Relaxed structures from a DFT study of In on P's site at the P core of the perfect 60° dislocation in InP (F-43m)

They can include metastable forms and reference structures, such as a clean host or a free molecule. Learned potentials proposed many of the starting structures, and made any amorphous part.

The defect in the dipole's cell (In289P287, charge -2), relaxed in r2SCAN:
576
Lattice="19.6787 -20.5315 -0.9592 23.5939 20.5315 0.4259 0 0 16.707" pbc="T T T"
P 25.733 -0.46 -0.323
P 23.936 -3.844 -0.05
In 19.058 -2.971 -0.053
P 16.716 -3.874 0.043
In 26.349 -2.967 -0.049
P 21.711 -7.256 0.126
P 29.095 -7.171 0.144
In 24.117 -6.401 0.097
P 31.595 -3.538 0.069
P 21.518 -17.531 0.205
In 23.975 -16.656 0.203
P 24.14 -14.087 0.223
In 26.585 -13.248 0.236
P 26.646 -10.662 0.198
In 21.774 -9.816 0.199
In 29.078 -9.778 0.227
In 16.903 -6.417 0.202
In 31.522 -6.178 0.189
In 16.789 -16.698 0.259
P 16.949 -14.144 0.33
In 19.336 -13.246 0.256
P 19.377 -10.688 0.255
In 12.06 -2.978 0.299
In 14.63 -9.881 0.389
P 14.565 -7.357 0.391
In 34.245 -2.852 0.385
P 12.248 -10.729 0.531
In 9.816 -6.613 0.629
P 42.143 -0.466 0.575
P 35.095 -0.416 0.618
In 37.511 0.413 0.563
P 7.401 -7.345 0.753
P 9.823 -4.128 0.771
P 37.994 2.942 0.762
In 5.343 -2.933 0.926
In 33.434 4.071 0.941
In 35.852 7.284 0.884
P 33.436 6.579 1.011
In 1.308 0.468 1.103
P 31.07 3.242 1.132
In 31.012 10.669 1.107
P 6.023 -0.436 1.156
In 8.549 0.421 1.185
In 31.587 0.751 1.16
P 9.244 2.918 1.194
In 28.659 7.359 1.218
P 28.608 9.883 1.228
In 11.832 3.697 1.332
P 11.778 6.317 1.288
P 26.307 6.427 1.327
In 14.206 7.251 1.34
P 21.49 9.82 1.35
P 14.211 9.858 1.269
In 16.651 10.696 1.333
In 23.889 10.694 1.317
P 16.724 13.271 1.325
P 23.946 13.251 1.346
In 26.337 14.156 1.301
In 26.456 3.879 1.381
P 19.13 6.405 1.398
In 21.536 7.259 1.387
In 19.169 14.104 1.366
P 19.397 16.661 1.425
P 26.529 16.707 1.392
In 21.849 17.549 1.431
P 16.887 2.984 1.476
P 24.11 2.964 1.499
In 19.296 3.84 1.5
P 14.95 -0.514 1.566
P 29.382 -0.376 1.668
In 17.299 0.428 1.673
In 24.54 0.429 1.744
P 22.172 -0.457 1.758
In 22.671 -2.984 2.014
P 20.287 -3.847 2.053
P 27.69 -3.783 2.073
In 15.47 -3.021 2.099
In 30.131 -2.836 2.08
P 25.379 -7.236 2.196
In 20.486 -6.399 2.207
In 27.801 -6.355 2.213
P 17.935 -17.576 2.339
In 20.348 -16.661 2.297
P 20.523 -14.101 2.339
In 22.938 -13.229 2.311
P 22.993 -10.663 2.289
P 30.277 -10.697 2.334
In 18.184 -9.826 2.347
In 25.415 -9.809 2.279
P 18.109 -7.277 2.29
P 32.727 -7.141 2.304
In 15.792 -13.265 2.428
P 13.173 -3.961 2.399
P 15.812 -10.725 2.466
In 13.353 -6.477 2.466
In 35.202 -6.372 2.452
P 35.393 -3.805 2.495
In 11.046 -9.92 2.631
In 37.902 -2.981 2.556
P 11.01 -7.409 2.697
P 38.582 -0.484 2.675
In 41.02 0.425 2.672
In 33.915 0.61 2.689
In 6.286 -6.448 2.861
In 8.784 -3.205 2.881
In 36.9 3.882 2.86
P 6.375 -3.91 2.986
P 34.519 3.101 2.998
P 37.003 6.418 2.958
In 32.25 7.359 3.12
P 9.555 -0.751 3.245
P 2.442 -0.426 3.184
In 4.899 0.468 3.232
P 5.488 2.997 3.247
In 29.935 4.012 3.245
P 32.216 9.877 3.181
In 8.002 3.804 3.28
P 8.11 6.391 3.291
P 29.863 6.539 3.284
In 27.445 10.731 3.328
In 13.005 10.775 3.342
P 13.154 2.866 3.436
P 15.458 6.389 3.443
In 10.566 7.223 3.363
In 25.122 7.281 3.419
P 17.863 9.818 3.425
P 25.068 9.833 3.402
In 20.285 10.671 3.437
P 20.36 13.234 3.45
P 27.477 13.271 3.376
In 22.775 14.114 3.441
In 13.608 0.29 3.548
P 27.644 3.017 3.48
In 15.574 3.805 3.529
P 22.74 6.401 3.482
In 17.885 7.245 3.474
P 23.001 16.669 3.511
In 25.417 17.592 3.491
P 20.53 2.973 3.61
In 22.913 3.845 3.574
In 28.17 0.518 3.726
P 18.557 -0.448 3.802
P 25.821 -0.443 3.844
In 20.932 0.429 3.809
P 23.946 -3.834 4.125
In 19.046 -2.974 4.114
In 26.362 -2.965 4.126
P 16.7 -3.878 4.209
P 21.717 -7.249 4.301
P 29.091 -7.174 4.322
In 24.124 -6.394 4.271
P 31.576 -3.551 4.251
P 21.522 -17.528 4.378
In 16.788 -16.696 4.432
In 23.978 -16.654 4.375
P 24.14 -14.086 4.399
In 26.587 -13.254 4.416
In 19.337 -13.241 4.43
P 19.381 -10.683 4.43
P 26.646 -10.667 4.375
In 21.777 -9.809 4.373
In 29.077 -9.781 4.408
In 16.899 -6.421 4.376
In 31.518 -6.194 4.368
P 11.443 -0.661 4.405
P 16.95 -14.142 4.503
P 14.546 -7.33 4.545
In 14.619 -9.862 4.554
In 12.081 -3.126 4.55
In 34.201 -2.863 4.565
P 12.242 -10.724 4.705
P 42.165 -0.475 4.741
In 37.427 0.431 4.74
In 9.826 -6.621 4.807
P 34.95 -0.381 4.791
P 7.409 -7.335 4.936
P 37.985 2.949 4.938
P 9.808 -4.128 4.962
In 5.36 -2.936 5.094
In 33.453 4.031 5.115
In 35.851 7.286 5.06
P 33.44 6.547 5.186
P 6.061 -0.451 5.302
In 8.603 0.377 5.317
In 1.328 0.469 5.276
P 31.087 3.2 5.34
In 31.017 10.677 5.285
P 9.227 2.897 5.374
In 28.67 7.342 5.381
P 14.206 9.838 5.443
P 28.619 9.872 5.399
In 11.803 3.625 5.495
P 11.776 6.269 5.456
P 26.316 6.419 5.502
In 14.192 7.225 5.515
P 21.484 9.816 5.527
In 16.646 10.678 5.508
In 23.883 10.694 5.493
P 16.724 13.255 5.5
P 23.948 13.252 5.522
In 19.168 14.096 5.54
In 26.341 14.159 5.474
In 26.469 3.87 5.572
P 19.117 6.395 5.575
In 21.523 7.254 5.563
P 19.399 16.654 5.597
P 26.543 16.708 5.563
In 21.852 17.543 5.606
P 14.934 -0.542 5.734
P 16.863 2.964 5.65
P 24.119 2.961 5.673
In 19.273 3.831 5.673
In 17.28 0.414 5.845
P 22.186 -0.454 5.923
P 29.336 -0.412 5.896
In 24.563 0.428 5.896
P 20.283 -3.845 6.221
In 22.67 -2.983 6.187
In 31.449 0.847 6.205
P 27.688 -3.79 6.253
In 15.502 -3.018 6.29
In 30.137 -2.875 6.288
P 25.378 -7.236 6.372
In 20.488 -6.397 6.381
In 27.8 -6.362 6.393
P 17.935 -17.576 6.508
In 20.347 -16.653 6.466
P 20.522 -14.095 6.512
In 22.936 -13.223 6.482
P 22.992 -10.659 6.463
P 30.275 -10.719 6.508
In 18.186 -9.825 6.522
In 25.414 -9.808 6.453
P 18.109 -7.276 6.463
P 32.723 -7.153 6.482
In 15.799 -13.258 6.601
P 15.812 -10.718 6.625
In 35.198 -6.384 6.62
P 13.22 -3.984 6.641
In 13.363 -6.507 6.652
P 35.388 -3.814 6.654
In 37.898 -2.991 6.725
In 11.047 -9.922 6.812
P 38.578 -0.491 6.802
In 41.01 0.428 6.807
P 11.011 -7.41 6.882
In 6.285 -6.446 7.043
In 34.07 0.656 6.987
In 36.932 3.901 7.049
In 8.778 -3.181 7.084
P 37.008 6.433 7.137
P 6.374 -3.908 7.167
P 34.545 3.149 7.205
In 32.26 7.352 7.294
P 2.464 -0.423 7.357
In 4.944 0.455 7.391
P 5.483 2.992 7.423
P 32.218 9.871 7.356
P 9.534 -0.737 7.466
In 7.995 3.782 7.463
In 29.946 4.033 7.462
P 8.108 6.373 7.468
P 29.866 6.549 7.463
In 10.57 7.193 7.533
In 27.443 10.729 7.492
In 13.001 10.759 7.517
P 27.478 13.268 7.547
P 13.143 2.846 7.612
P 15.451 6.377 7.62
In 25.119 7.274 7.59
P 17.859 9.813 7.604
P 25.066 9.828 7.573
In 20.28 10.669 7.615
P 20.359 13.234 7.627
In 22.775 14.115 7.617
In 13.577 0.269 7.709
P 27.657 3.005 7.664
In 15.561 3.79 7.708
In 22.906 3.838 7.746
P 22.735 6.394 7.652
In 17.877 7.238 7.654
P 23.007 16.671 7.687
In 25.427 17.596 7.661
P 20.52 2.968 7.779
P 18.542 -0.455 7.973
P 25.782 -0.463 8.024
In 20.922 0.425 7.972
In 28.116 0.491 7.97
P 23.94 -3.842 8.299
In 19.056 -2.977 8.294
In 26.356 -2.979 8.31
In 24.12 -6.401 8.449
P 16.712 -3.882 8.397
P 31.581 -3.557 8.445
P 21.508 -17.528 8.548
In 23.965 -16.642 8.541
P 26.643 -10.664 8.548
P 21.714 -7.254 8.475
P 29.089 -7.179 8.499
In 31.518 -6.202 8.549
In 16.804 -16.699 8.611
P 24.134 -14.078 8.571
In 19.342 -13.244 8.61
In 26.581 -13.249 8.583
P 19.381 -10.686 8.606
In 21.778 -9.814 8.551
In 29.077 -9.787 8.579
In 16.907 -6.426 8.554
P 11.427 -0.668 8.608
P 16.957 -14.146 8.674
In 14.625 -9.89 8.727
P 14.563 -7.361 8.714
In 34.218 -2.899 8.745
In 12.063 -3.126 8.756
P 12.241 -10.734 8.883
P 42.107 -0.463 8.904
In 37.552 0.419 8.925
In 9.824 -6.626 8.994
P 35.12 -0.462 8.972
P 7.409 -7.34 9.114
P 38.005 2.95 9.122
P 9.795 -4.132 9.155
In 35.845 7.275 9.245
In 5.356 -2.933 9.276
In 33.412 4.026 9.324
In 1.267 0.477 9.409
P 33.431 6.544 9.369
P 6.063 -0.451 9.492
P 31.069 3.143 9.545
In 31.017 10.671 9.461
In 8.628 0.363 9.563
P 9.224 2.889 9.567
P 11.776 6.253 9.637
In 28.657 7.36 9.552
P 14.203 9.833 9.621
P 28.612 9.886 9.569
In 26.34 14.154 9.646
In 11.8 3.604 9.678
P 26.312 6.415 9.672
In 14.189 7.218 9.693
In 21.521 7.248 9.737
P 21.483 9.81 9.701
In 16.641 10.681 9.685
In 23.883 10.69 9.666
P 23.947 13.248 9.696
P 16.714 13.261 9.679
In 19.16 14.097 9.714
P 26.542 16.704 9.736
P 16.855 2.953 9.829
P 24.116 2.963 9.843
In 19.268 3.82 9.849
In 26.472 3.863 9.752
P 19.114 6.387 9.751
P 19.386 16.657 9.772
In 21.837 17.548 9.771
P 14.898 -0.548 9.94
In 17.257 0.398 10.022
P 22.171 -0.464 10.082
P 29.325 -0.41 10.103
In 24.534 0.429 10.069
P 20.288 -3.852 10.399
P 27.68 -3.798 10.435
In 22.673 -2.989 10.364
In 31.512 0.749 10.417
In 15.512 -3.015 10.477
In 30.124 -2.864 10.476
In 20.348 -16.664 10.649
P 22.989 -10.666 10.643
In 25.411 -9.814 10.631
P 18.113 -7.282 10.641
P 25.372 -7.243 10.55
In 20.49 -6.403 10.558
In 27.794 -6.368 10.572
P 17.934 -17.576 10.697
P 20.522 -14.104 10.694
In 22.936 -13.231 10.666
P 30.276 -10.71 10.682
In 18.187 -9.832 10.699
P 32.723 -7.145 10.665
In 15.803 -13.278 10.774
P 15.82 -10.741 10.795
In 13.374 -6.563 10.819
In 35.196 -6.372 10.808
P 13.249 -4.045 10.787
P 35.384 -3.802 10.858
In 37.898 -2.984 10.907
In 11.045 -9.934 10.992
P 38.58 -0.488 11.044
In 41.019 0.426 11.023
P 11.009 -7.423 11.063
In 34.155 0.622 11.087
In 6.282 -6.453 11.221
In 36.924 3.889 11.233
P 6.368 -3.915 11.345
In 8.775 -3.199 11.292
P 37.008 6.422 11.315
P 34.54 3.131 11.382
P 2.369 -0.423 11.492
In 4.796 0.492 11.473
In 32.247 7.351 11.475
P 32.215 9.869 11.533
P 5.468 3.001 11.583
In 7.986 3.813 11.634
In 29.932 4.067 11.621
P 8.102 6.395 11.638
P 29.845 6.578 11.63
In 10.567 7.205 11.701
P 25.065 9.829 11.747
In 27.44 10.732 11.669
In 13.001 10.769 11.691
P 27.472 13.271 11.724
P 9.52 -0.758 11.754
P 13.138 2.832 11.809
P 27.656 2.991 11.837
P 15.451 6.372 11.798
P 22.74 6.397 11.826
In 17.878 7.236 11.83
In 25.122 7.276 11.763
P 17.858 9.81 11.777
In 20.28 10.666 11.788
P 20.352 13.23 11.798
In 22.767 14.11 11.787
In 25.395 17.586 11.82
In 15.566 3.786 11.896
In 22.911 3.841 11.92
P 22.983 16.666 11.851
In 13.65 0.281 11.996
P 20.528 2.97 11.951
P 18.577 -0.455 12.124
In 20.944 0.428 12.139
P 25.722 -0.475 12.195
In 28.059 0.456 12.157
P 23.933 -3.849 12.479
In 19.063 -2.976 12.469
In 26.348 -2.98 12.492
In 24.115 -6.406 12.628
P 16.721 -3.881 12.577
P 31.577 -3.543 12.622
P 21.519 -17.532 12.732
In 23.973 -16.66 12.724
P 26.643 -10.665 12.728
In 21.773 -9.818 12.73
P 21.709 -7.259 12.656
P 29.089 -7.177 12.678
In 16.908 -6.427 12.728
In 31.513 -6.184 12.729
In 16.787 -16.703 12.798
P 24.139 -14.09 12.753
In 19.335 -13.25 12.788
In 26.583 -13.249 12.766
P 19.376 -10.691 12.786
In 29.076 -9.782 12.756
P 11.487 -0.832 12.778
P 16.948 -14.148 12.861
In 14.635 -9.92 12.897
P 14.581 -7.4 12.878
In 12.103 -3.32 12.925
In 34.208 -2.818 12.93
P 12.244 -10.741 13.06
P 42.16 -0.475 13.093
In 37.436 0.406 13.14
In 9.816 -6.656 13.181
P 7.396 -7.353 13.292
P 34.965 -0.361 13.267
P 37.992 2.93 13.303
P 9.778 -4.167 13.353
In 5.306 -2.944 13.43
In 35.843 7.271 13.421
In 33.407 4.023 13.506
P 33.432 6.542 13.543
P 5.825 -0.422 13.576
In 8.263 0.43 13.618
In 1.321 0.468 13.624
In 31.488 0.699 13.615
In 31.009 10.662 13.637
P 9.19 2.881 13.721
P 31.034 3.235 13.709
In 28.649 7.363 13.732
P 28.602 9.887 13.748
P 11.772 6.277 13.806
P 26.305 6.415 13.849
P 14.206 9.846 13.794
In 23.885 10.692 13.841
In 26.326 14.151 13.822
In 11.799 3.635 13.863
In 26.466 3.863 13.911
P 19.129 6.404 13.926
In 14.194 7.235 13.865
In 21.535 7.257 13.911
P 21.487 9.818 13.877
In 16.647 10.685 13.858
P 23.936 13.249 13.869
P 16.724 13.261 13.852
In 19.169 14.099 13.89
P 19.397 16.656 13.948
P 26.499 16.701 13.903
P 16.885 2.972 14.008
P 24.11 2.962 14.021
In 19.29 3.838 14.021
In 21.849 17.544 13.956
P 15.004 -0.502 14.151
In 17.345 0.415 14.183
P 22.156 -0.463 14.273
P 29.282 -0.383 14.28
In 24.521 0.426 14.261
In 22.668 -2.989 14.544
P 20.283 -3.851 14.582
P 27.68 -3.794 14.611
In 15.498 -3.009 14.642
In 30.111 -2.814 14.632
P 25.372 -7.243 14.728
In 20.483 -6.403 14.738
In 27.793 -6.361 14.749
In 20.351 -16.662 14.828
In 22.938 -13.233 14.841
P 22.99 -10.668 14.82
In 25.411 -9.812 14.809
P 18.105 -7.283 14.822
P 32.728 -7.144 14.836
P 17.94 -17.577 14.872
P 20.523 -14.103 14.871
P 30.277 -10.703 14.859
In 18.179 -9.834 14.878
In 15.784 -13.278 14.96
P 15.807 -10.736 14.993
In 13.402 -6.592 14.983
In 35.202 -6.372 14.976
P 13.283 -4.101 14.997
P 35.397 -3.809 15.007
In 37.905 -2.988 15.083
In 11.044 -9.935 15.167
P 11.024 -7.43 15.241
P 38.618 -0.499 15.184
In 41.039 0.423 15.184
In 6.245 -6.486 15.395
In 33.694 0.609 15.446
In 36.878 3.855 15.398
P 6.274 -3.955 15.507
In 8.666 -3.241 15.461
In 11.422 -0.65 15.515
P 36.994 6.397 15.491
P 34.495 3.076 15.559
In 32.241 7.354 15.642
P 8.97 -0.724 15.706
P 2.434 -0.426 15.72
P 32.213 9.872 15.708
In 4.897 0.472 15.764
P 5.482 2.998 15.777
In 7.994 3.801 15.805
In 29.911 4.077 15.789
P 8.107 6.389 15.82
P 29.838 6.592 15.814
In 10.565 7.214 15.878
In 25.119 7.271 15.942
P 25.055 9.822 15.926
In 27.431 10.712 15.854
In 13.004 10.773 15.868
P 27.442 13.248 15.902
P 27.636 3.016 16.016
P 13.235 3.056 15.988
P 22.737 6.396 16.007
P 15.498 6.471 15.972
In 17.923 7.293 16.006
P 17.881 9.855 15.956
In 20.301 10.691 15.967
P 20.365 13.25 15.98
In 22.78 14.121 15.971
P 23 16.675 16.041
In 25.416 17.593 16.019
P 20.528 2.972 16.133
In 22.912 3.84 16.1
In 15.655 3.909 16.067
In 13.748 0.516 16.161
P 18.568 -0.447 16.334
In 20.941 0.43 16.339
In 28.067 0.494 16.304
